Relaxed structures from a DFT study of atomic H adsorbed on Ir(111) precovered with 3.9 F per nm²

They can include metastable forms and reference structures, such as a clean host or a free molecule. Learned potentials proposed many of the starting structures, and made any amorphous part.

A slab (F4HIr96), relaxed in rev-vdW-DF2 with the first 64 atoms held:
101
Lattice="10.9144 0 0 -5.4572 9.4522 0 0 0 27.5" pbc="T T F"
Ir 1.364 0.788 6
Ir 4.093 0.788 6
Ir 6.822 0.788 6
Ir 9.55 0.788 6
Ir 0 3.151 6
Ir 2.729 3.151 6
Ir 5.457 3.151 6
Ir 8.186 3.151 6
Ir -1.364 5.514 6
Ir 1.364 5.514 6
Ir 4.093 5.514 6
Ir 6.822 5.514 6
Ir -2.729 7.877 6
Ir 0 7.877 6
Ir 2.729 7.877 6
Ir 5.457 7.877 6
Ir 0 0 8.228
Ir 2.729 0 8.228
Ir 5.457 0 8.228
Ir 8.186 0 8.228
Ir -1.364 2.363 8.228
Ir 1.364 2.363 8.228
Ir 4.093 2.363 8.228
Ir 6.822 2.363 8.228
Ir -2.729 4.726 8.228
Ir 0 4.726 8.228
Ir 2.729 4.726 8.228
Ir 5.457 4.726 8.228
Ir -4.093 7.089 8.228
Ir -1.364 7.089 8.228
Ir 1.364 7.089 8.228
Ir 4.093 7.089 8.228
Ir 0 1.575 10.456
Ir 2.729 1.575 10.456
Ir 5.457 1.575 10.456
Ir 8.186 1.575 10.456
Ir -1.364 3.938 10.456
Ir 1.364 3.938 10.456
Ir 4.093 3.938 10.456
Ir 6.822 3.938 10.456
Ir -2.729 6.301 10.456
Ir 0 6.301 10.456
Ir 2.729 6.301 10.456
Ir 5.457 6.301 10.456
Ir -4.093 8.665 10.456
Ir -1.364 8.665 10.456
Ir 1.364 8.665 10.456
Ir 4.093 8.665 10.456
Ir 1.364 0.788 12.684
Ir 4.093 0.788 12.684
Ir 6.822 0.788 12.684
Ir 9.55 0.788 12.684
Ir 0 3.151 12.684
Ir 2.729 3.151 12.684
Ir 5.457 3.151 12.684
Ir 8.186 3.151 12.684
Ir -1.364 5.514 12.684
Ir 1.364 5.514 12.684
Ir 4.093 5.514 12.684
Ir 6.822 5.514 12.684
Ir -2.729 7.877 12.684
Ir 0 7.877 12.684
Ir 2.729 7.877 12.684
Ir 5.457 7.877 12.684
Ir -1.36 2.371 14.911
Ir 1.372 2.358 14.888
Ir 4.097 2.368 14.917
Ir 6.821 2.357 14.888
Ir -2.716 4.719 14.912
Ir -0.005 4.719 14.911
Ir 2.741 4.717 14.913
Ir 5.452 4.717 14.912
Ir -4.088 7.098 14.912
Ir -1.359 7.092 14.888
Ir 1.368 7.097 14.911
Ir 4.098 7.086 14.882
Ir -5.443 9.446 14.913
Ir -2.731 9.446 14.917
Ir 0.012 9.445 14.917
Ir 2.723 9.445 14.911
Ir 0.007 1.57 17.063
Ir 2.699 1.593 17.082
Ir 5.5 1.585 17.085
Ir 8.191 1.573 17.06
Ir -1.353 3.932 17.146
Ir 1.373 3.935 17.063
Ir 4.106 3.947 17.149
Ir 6.832 3.933 17.062
Ir -2.719 6.295 17.062
Ir 0.004 6.298 17.06
Ir 2.742 6.296 17.062
Ir 5.457 6.301 17.058
Ir -4.093 8.649 17.149
Ir -1.352 8.623 17.085
Ir 1.394 8.648 17.149
Ir 4.104 8.656 17.062
H 4.088 0.791 18.107
F -1.347 3.928 19.098
F 4.109 3.939 19.1
F -4.085 8.649 19.1
F 1.389 8.65 19.099

A slab (F4HIr96), relaxed in rev-vdW-DF2 with the first 64 atoms held:
101
Lattice="10.9144 0 0 -5.4572 9.4522 0 0 0 27.5" pbc="T T F"
Ir 1.364 0.788 6
Ir 4.093 0.788 6
Ir 6.822 0.788 6
Ir 9.55 0.788 6
Ir 0 3.151 6
Ir 2.729 3.151 6
Ir 5.457 3.151 6
Ir 8.186 3.151 6
Ir -1.364 5.514 6
Ir 1.364 5.514 6
Ir 4.093 5.514 6
Ir 6.822 5.514 6
Ir -2.729 7.877 6
Ir 0 7.877 6
Ir 2.729 7.877 6
Ir 5.457 7.877 6
Ir 0 0 8.228
Ir 2.729 0 8.228
Ir 5.457 0 8.228
Ir 8.186 0 8.228
Ir -1.364 2.363 8.228
Ir 1.364 2.363 8.228
Ir 4.093 2.363 8.228
Ir 6.822 2.363 8.228
Ir -2.729 4.726 8.228
Ir 0 4.726 8.228
Ir 2.729 4.726 8.228
Ir 5.457 4.726 8.228
Ir -4.093 7.089 8.228
Ir -1.364 7.089 8.228
Ir 1.364 7.089 8.228
Ir 4.093 7.089 8.228
Ir 0 1.575 10.456
Ir 2.729 1.575 10.456
Ir 5.457 1.575 10.456
Ir 8.186 1.575 10.456
Ir -1.364 3.938 10.456
Ir 1.364 3.938 10.456
Ir 4.093 3.938 10.456
Ir 6.822 3.938 10.456
Ir -2.729 6.301 10.456
Ir 0 6.301 10.456
Ir 2.729 6.301 10.456
Ir 5.457 6.301 10.456
Ir -4.093 8.665 10.456
Ir -1.364 8.665 10.456
Ir 1.364 8.665 10.456
Ir 4.093 8.665 10.456
Ir 1.364 0.788 12.684
Ir 4.093 0.788 12.684
Ir 6.822 0.788 12.684
Ir 9.55 0.788 12.684
Ir 0 3.151 12.684
Ir 2.729 3.151 12.684
Ir 5.457 3.151 12.684
Ir 8.186 3.151 12.684
Ir -1.364 5.514 12.684
Ir 1.364 5.514 12.684
Ir 4.093 5.514 12.684
Ir 6.822 5.514 12.684
Ir -2.729 7.877 12.684
Ir 0 7.877 12.684
Ir 2.729 7.877 12.684
Ir 5.457 7.877 12.684
Ir -0.002 0.02 14.931
Ir 2.723 0.001 14.889
Ir 5.469 -0.001 14.891
Ir 8.201 0.018 14.928
Ir 6.849 2.349 14.924
Ir 4.093 2.363 14.884
Ir -2.702 4.71 14.921
Ir 2.711 4.72 14.916
Ir 5.463 4.73 14.886
Ir -4.094 7.093 14.877
Ir -1.359 7.084 14.884
Ir 1.373 7.089 14.878
Ir 4.096 7.094 14.875
Ir -1.358 2.356 14.994
Ir 1.349 2.367 14.957
Ir 0.002 4.701 14.952
Ir 0.039 1.539 17.139
Ir 2.784 1.545 17.067
Ir 5.435 1.567 17.07
Ir 8.15 1.557 17.14
Ir 4.129 3.936 17.062
Ir -1.383 3.979 17.132
Ir 1.411 3.959 17.128
Ir 6.785 3.965 17.061
Ir -2.736 6.331 17.064
Ir 0.004 6.349 17.064
Ir 2.737 6.321 17.056
Ir 5.463 6.293 17.062
Ir -4.057 8.635 17.067
Ir 1.349 8.642 17.068
Ir 4.103 8.618 17.127
Ir -1.35 8.659 17.076
H 4.115 8.673 18.726
F 0.103 1.531 19.058
F 8.056 1.573 19.068
F -1.412 4.041 19.053
F 1.477 4.003 19.058

A slab (F4HIr96), relaxed in rev-vdW-DF2 with the first 64 atoms held:
101
Lattice="10.9144 0 0 -5.4572 9.4522 0 0 0 27.5" pbc="T T F"
Ir 1.364 0.788 6
Ir 4.093 0.788 6
Ir 6.822 0.788 6
Ir 9.55 0.788 6
Ir 0 3.151 6
Ir 2.729 3.151 6
Ir 5.457 3.151 6
Ir 8.186 3.151 6
Ir -1.364 5.514 6
Ir 1.364 5.514 6
Ir 4.093 5.514 6
Ir 6.822 5.514 6
Ir -2.729 7.877 6
Ir 0 7.877 6
Ir 2.729 7.877 6
Ir 5.457 7.877 6
Ir 0 0 8.228
Ir 2.729 0 8.228
Ir 5.457 0 8.228
Ir 8.186 0 8.228
Ir -1.364 2.363 8.228
Ir 1.364 2.363 8.228
Ir 4.093 2.363 8.228
Ir 6.822 2.363 8.228
Ir -2.729 4.726 8.228
Ir 0 4.726 8.228
Ir 2.729 4.726 8.228
Ir 5.457 4.726 8.228
Ir -4.093 7.089 8.228
Ir -1.364 7.089 8.228
Ir 1.364 7.089 8.228
Ir 4.093 7.089 8.228
Ir 0 1.575 10.456
Ir 2.729 1.575 10.456
Ir 5.457 1.575 10.456
Ir 8.186 1.575 10.456
Ir -1.364 3.938 10.456
Ir 1.364 3.938 10.456
Ir 4.093 3.938 10.456
Ir 6.822 3.938 10.456
Ir -2.729 6.301 10.456
Ir 0 6.301 10.456
Ir 2.729 6.301 10.456
Ir 5.457 6.301 10.456
Ir -4.093 8.665 10.456
Ir -1.364 8.665 10.456
Ir 1.364 8.665 10.456
Ir 4.093 8.665 10.456
Ir 1.364 0.788 12.684
Ir 4.093 0.788 12.684
Ir 6.822 0.788 12.684
Ir 9.55 0.788 12.684
Ir 0 3.151 12.684
Ir 2.729 3.151 12.684
Ir 5.457 3.151 12.684
Ir 8.186 3.151 12.684
Ir -1.364 5.514 12.684
Ir 1.364 5.514 12.684
Ir 4.093 5.514 12.684
Ir 6.822 5.514 12.684
Ir -2.729 7.877 12.684
Ir 0 7.877 12.684
Ir 2.729 7.877 12.684
Ir 5.457 7.877 12.684
Ir 1.346 2.346 14.909
Ir 4.102 2.36 14.881
Ir 6.849 2.353 14.926
Ir -2.725 4.72 14.891
Ir 0.003 4.721 14.878
Ir 2.732 4.729 14.876
Ir 5.462 4.725 14.882
Ir -4.092 7.086 14.89
Ir -1.362 7.084 14.89
Ir 1.373 7.111 14.916
Ir 4.102 7.111 14.923
Ir -2.729 9.448 14.884
Ir 0.025 9.442 14.921
Ir 10.902 0.004 14.953
Ir 9.552 2.338 14.953
Ir 2.734 9.449 14.989
Ir 0.047 1.589 17.128
Ir 2.765 1.568 17.06
Ir 5.42 1.598 17.063
Ir 8.172 1.606 17.132
Ir 4.079 3.924 17.066
Ir 6.812 3.931 17.085
Ir -1.339 3.973 17.067
Ir 1.378 3.957 17.059
Ir 2.737 6.248 17.062
Ir -2.683 6.31 17.103
Ir 0.001 6.274 17.064
Ir 5.453 6.28 17.085
Ir -4.037 8.647 17.067
Ir 1.333 8.636 17.133
Ir 4.125 8.625 17.131
Ir -1.382 8.656 17.068
H 6.839 5.535 18.141
F 0.113 1.621 19.06
F 8.145 1.66 19.056
F 1.274 8.599 19.064
F 4.161 8.562 19.054

A slab (F4HIr96), relaxed in rev-vdW-DF2 with the first 64 atoms held:
101
Lattice="10.9144 0 0 -5.4572 9.4522 0 0 0 27.5" pbc="T T F"
Ir 1.364 0.788 6
Ir 4.093 0.788 6
Ir 6.822 0.788 6
Ir 9.55 0.788 6
Ir 0 3.151 6
Ir 2.729 3.151 6
Ir 5.457 3.151 6
Ir 8.186 3.151 6
Ir -1.364 5.514 6
Ir 1.364 5.514 6
Ir 4.093 5.514 6
Ir 6.822 5.514 6
Ir -2.729 7.877 6
Ir 0 7.877 6
Ir 2.729 7.877 6
Ir 5.457 7.877 6
Ir 0 0 8.228
Ir 2.729 0 8.228
Ir 5.457 0 8.228
Ir 8.186 0 8.228
Ir -1.364 2.363 8.228
Ir 1.364 2.363 8.228
Ir 4.093 2.363 8.228
Ir 6.822 2.363 8.228
Ir -2.729 4.726 8.228
Ir 0 4.726 8.228
Ir 2.729 4.726 8.228
Ir 5.457 4.726 8.228
Ir -4.093 7.089 8.228
Ir -1.364 7.089 8.228
Ir 1.364 7.089 8.228
Ir 4.093 7.089 8.228
Ir 0 1.575 10.456
Ir 2.729 1.575 10.456
Ir 5.457 1.575 10.456
Ir 8.186 1.575 10.456
Ir -1.364 3.938 10.456
Ir 1.364 3.938 10.456
Ir 4.093 3.938 10.456
Ir 6.822 3.938 10.456
Ir -2.729 6.301 10.456
Ir 0 6.301 10.456
Ir 2.729 6.301 10.456
Ir 5.457 6.301 10.456
Ir -4.093 8.665 10.456
Ir -1.364 8.665 10.456
Ir 1.364 8.665 10.456
Ir 4.093 8.665 10.456
Ir 1.364 0.788 12.684
Ir 4.093 0.788 12.684
Ir 6.822 0.788 12.684
Ir 9.55 0.788 12.684
Ir 0 3.151 12.684
Ir 2.729 3.151 12.684
Ir 5.457 3.151 12.684
Ir 8.186 3.151 12.684
Ir -1.364 5.514 12.684
Ir 1.364 5.514 12.684
Ir 4.093 5.514 12.684
Ir 6.822 5.514 12.684
Ir -2.729 7.877 12.684
Ir 0 7.877 12.684
Ir 2.729 7.877 12.684
Ir 5.457 7.877 12.684
Ir 8.195 0 14.882
Ir -1.359 2.376 14.914
Ir 1.373 2.364 14.885
Ir 4.094 2.372 14.917
Ir 6.82 2.36 14.889
Ir -2.716 4.718 14.912
Ir -0.005 4.717 14.915
Ir 2.747 4.733 14.95
Ir 5.451 4.716 14.915
Ir -4.091 7.098 14.913
Ir -1.358 7.093 14.887
Ir 1.383 7.071 14.916
Ir 4.085 7.077 14.915
Ir -5.44 9.44 14.911
Ir -2.734 9.446 14.915
Ir -0.002 9.451 14.885
Ir 0.009 1.568 17.066
Ir 2.698 1.589 17.08
Ir 5.511 1.559 17.088
Ir 8.186 1.555 17.066
Ir -1.353 3.929 17.143
Ir 1.359 3.914 17.063
Ir 4.119 3.924 17.14
Ir 6.838 3.929 17.063
Ir -2.715 6.298 17.062
Ir -0.01 6.31 17.061
Ir 2.729 6.316 17.134
Ir 5.49 6.297 17.056
Ir -1.328 8.629 17.09
Ir -4.093 8.652 17.144
Ir 1.384 8.673 17.069
Ir 4.087 8.681 17.06
H 4.086 0.79 18.108
F -1.361 3.934 19.096
F 4.164 3.887 19.079
F 2.712 6.359 19.074
F -4.088 8.646 19.095

A slab (F4HIr96), relaxed in rev-vdW-DF2 with the first 64 atoms held:
101
Lattice="10.9144 0 0 -5.4572 9.4522 0 0 0 27.5" pbc="T T F"
Ir 1.364 0.788 6
Ir 4.093 0.788 6
Ir 6.822 0.788 6
Ir 9.55 0.788 6
Ir 0 3.151 6
Ir 2.729 3.151 6
Ir 5.457 3.151 6
Ir 8.186 3.151 6
Ir -1.364 5.514 6
Ir 1.364 5.514 6
Ir 4.093 5.514 6
Ir 6.822 5.514 6
Ir -2.729 7.877 6
Ir 0 7.877 6
Ir 2.729 7.877 6
Ir 5.457 7.877 6
Ir 0 0 8.228
Ir 2.729 0 8.228
Ir 5.457 0 8.228
Ir 8.186 0 8.228
Ir -1.364 2.363 8.228
Ir 1.364 2.363 8.228
Ir 4.093 2.363 8.228
Ir 6.822 2.363 8.228
Ir -2.729 4.726 8.228
Ir 0 4.726 8.228
Ir 2.729 4.726 8.228
Ir 5.457 4.726 8.228
Ir -4.093 7.089 8.228
Ir -1.364 7.089 8.228
Ir 1.364 7.089 8.228
Ir 4.093 7.089 8.228
Ir 0 1.575 10.456
Ir 2.729 1.575 10.456
Ir 5.457 1.575 10.456
Ir 8.186 1.575 10.456
Ir -1.364 3.938 10.456
Ir 1.364 3.938 10.456
Ir 4.093 3.938 10.456
Ir 6.822 3.938 10.456
Ir -2.729 6.301 10.456
Ir 0 6.301 10.456
Ir 2.729 6.301 10.456
Ir 5.457 6.301 10.456
Ir -4.093 8.665 10.456
Ir -1.364 8.665 10.456
Ir 1.364 8.665 10.456
Ir 4.093 8.665 10.456
Ir 1.364 0.788 12.684
Ir 4.093 0.788 12.684
Ir 6.822 0.788 12.684
Ir 9.55 0.788 12.684
Ir 0 3.151 12.684
Ir 2.729 3.151 12.684
Ir 5.457 3.151 12.684
Ir 8.186 3.151 12.684
Ir -1.364 5.514 12.684
Ir 1.364 5.514 12.684
Ir 4.093 5.514 12.684
Ir 6.822 5.514 12.684
Ir -2.729 7.877 12.684
Ir 0 7.877 12.684
Ir 2.729 7.877 12.684
Ir 5.457 7.877 12.684
Ir 2.726 0.006 14.918
Ir 1.378 2.347 14.919
Ir -1.354 2.36 14.882
Ir 4.087 2.356 14.914
Ir 6.826 2.376 14.92
Ir 0.004 4.738 14.911
Ir 2.741 4.73 14.89
Ir 8.176 4.714 14.917
Ir -1.353 7.075 14.911
Ir 1.363 7.079 14.911
Ir 4.11 7.085 14.928
Ir 6.811 7.08 14.914
Ir 0.012 9.449 14.886
Ir 2.734 9.439 14.883
Ir 5.458 9.443 14.892
Ir 5.476 4.729 14.951
Ir 5.474 1.548 17.06
Ir 8.21 1.549 17.064
Ir -0.011 1.573 17.067
Ir 2.74 1.566 17.149
Ir -1.338 3.914 17.06
Ir 1.376 3.931 17.066
Ir 4.067 3.933 17.063
Ir 6.847 3.906 17.131
Ir -2.708 6.315 17.059
Ir 0.013 6.293 17.14
Ir 2.729 6.284 17.064
Ir 5.462 6.307 17.146
Ir -4.079 8.665 17.06
Ir -1.348 8.66 17.063
Ir 1.369 8.678 17.062
Ir 4.093 8.681 17.142
H 4.131 8.63 18.74
F 2.74 1.555 19.101
F 6.882 3.846 19.07
F 0.006 6.298 19.093
F 5.484 6.294 19.083
